Relaxed surfaces of Au5In (R32)

Miller indices refer to the conventional cell with roughly a = 5.2 Å, c = 14.5 Å. A slab's termination, or an adsorbate's site, needn't be the most stable one. Unless it was free, the lattice is the bulk crystal's, which may come from another functional.

A (0001) slab with Au2In beyond the crystal's formula (12 Au and 3 In atoms), relaxed in r2SCAN:
15
Lattice="5.0707 0 0 -2.5353 4.3913 0 0 0 24.118" pbc="T T F"
In 0 2.928 6.95
Au 0 0 7.161
Au 2.535 1.464 7.206
Au -0.838 1.468 9.62
Au 1.683 2.931 9.62
Au -0.845 4.383 9.62
Au 0 2.928 12.045
Au 0 0 12.073
In 2.535 1.464 12.059
Au -0.838 1.46 14.498
Au 1.69 2.935 14.498
Au -0.852 4.388 14.498
Au 2.535 1.464 16.912
Au 0 2.928 16.957
In 0 0 17.168

A (0001) slab with Au6 beyond the crystal's formula (26 Au and 4 In atoms), relaxed in r2SCAN:
30
Lattice="5.0707 0 0 0 8.7827 0 0 0 24.118" pbc="T T F"
In 0.008 2.948 6.976
Au 5.067 0 7.219
Au 2.538 1.466 7.226
Au 2.545 4.409 7.194
Au 0.001 5.864 7.232
Au 2.529 7.322 7.228
Au 1.694 0.02 9.638
Au 4.225 1.494 9.636
Au 4.227 7.313 9.637
Au 1.671 2.942 9.65
Au 4.214 4.372 9.658
Au 1.683 5.84 9.654
Au 2.543 7.319 12.019
Au 0.005 8.782 12.034
In 2.538 1.464 12.059
Au 0.005 2.929 12.084
Au 2.543 4.391 12.099
In 0.009 5.855 12.059
Au 4.225 1.434 14.482
Au 1.694 2.907 14.48
Au 4.227 4.397 14.481
Au 1.683 5.871 14.464
Au 4.214 7.338 14.46
Au 1.671 8.768 14.468
Au 2.538 1.461 16.892
Au 5.067 2.927 16.899
Au 2.529 4.388 16.89
Au 0.001 5.846 16.886
Au 2.545 7.301 16.924
In 0.008 8.762 17.142

A (0001) slab with Au2In4 beyond the crystal's formula (22 Au and 8 In atoms), relaxed in r2SCAN:
30
Lattice="5.0707 0 0 0 8.7827 0 0 0 24.118" pbc="T T F"
In 0.021 2.721 6.948
In 2.551 7.483 7.011
Au 2.545 4.438 7.07
In 0.011 5.765 7.052
Au 0.016 8.671 7.054
Au 2.556 1.523 7.187
Au 4.236 1.469 9.624
Au 1.687 2.936 9.612
Au 4.235 4.386 9.562
Au 1.646 5.885 9.563
Au 4.177 7.297 9.599
Au 1.687 8.781 9.641
Au 2.528 4.407 12.026
In 2.532 1.464 12.059
Au 5.064 2.941 12.053
In 5.062 5.855 12.059
Au 2.528 7.303 12.092
Au 5.064 8.769 12.065
Au 4.236 1.459 14.494
Au 1.687 2.93 14.477
Au 4.177 4.413 14.519
Au 1.687 8.774 14.506
Au 1.646 5.825 14.555
Au 4.235 7.324 14.556
Au 2.556 1.404 16.931
Au 2.545 7.272 17.048
Au 0.016 3.039 17.064
In 2.551 4.227 17.107
In 0.011 5.945 17.066
In 0.021 0.207 17.17

A (0001) slab with Au2In2 beyond the crystal's formula (22 Au and 6 In atoms), relaxed in r2SCAN:
28
Lattice="5.0707 0 0 0 8.7827 0 0 0 24.118" pbc="T T F"
In 0.004 5.883 7.094
Au 0.024 0.079 7.329
In 2.518 1.485 7.267
Au 2.549 4.43 7.337
Au 2.533 7.325 7.329
Au 0.061 2.921 7.411
Au 3.381 0.057 9.664
Au 3.37 2.928 9.682
Au 3.408 5.865 9.74
Au 0.837 7.388 9.682
Au 0.858 4.408 9.751
Au 2.461 1.478 11.919
Au 5.065 0.03 11.996
In 5.047 2.928 12.059
Au 5.065 5.825 12.122
In 2.512 7.319 12.059
Au 2.461 4.377 12.199
Au 0.858 1.447 14.367
Au 3.37 2.927 14.436
Au 0.837 7.249 14.436
Au 3.408 8.773 14.378
Au 3.381 5.798 14.454
Au 0.061 2.934 16.707
Au 2.549 1.425 16.781
Au 0.024 5.776 16.789
Au 2.533 7.312 16.789
In 2.518 4.37 16.851
In 0.004 8.755 17.024

A (0001) slab with In6 beyond the crystal's formula (20 Au and 10 In atoms), relaxed in r2SCAN:
30
Lattice="5.0707 0 0 0 8.7827 0 0 0 24.0737" pbc="T T F"
In 4.315 1.482 6.713
In 4.14 4.4 6.859
In 4.16 7.356 6.89
Au 1.721 0.032 7
Au 1.726 2.92 7.002
Au 1.519 5.856 7.077
Au 5.039 2.914 9.524
Au 2.611 4.405 9.515
Au 2.589 7.314 9.495
Au 5.019 0.01 9.561
In 2.512 1.464 9.555
In 0.054 5.863 9.72
Au 1.724 2.914 11.942
Au 1.701 0.001 11.953
Au 1.781 5.873 11.989
Au 4.237 1.463 12.12
Au 4.317 4.373 12.085
Au 4.26 7.332 12.131
In 2.589 4.383 14.354
In 5.047 -0.001 14.519
Au 2.484 1.453 14.512
Au 0.053 2.932 14.578
Au 0.076 5.842 14.558
Au 2.503 7.332 14.55
Au 4.055 4.391 16.997
Au 4.257 1.432 17.074
Au 4.261 7.326 17.072
In 1.625 2.89 17.183
In 1.605 5.847 17.215
In 1.78 8.764 17.361
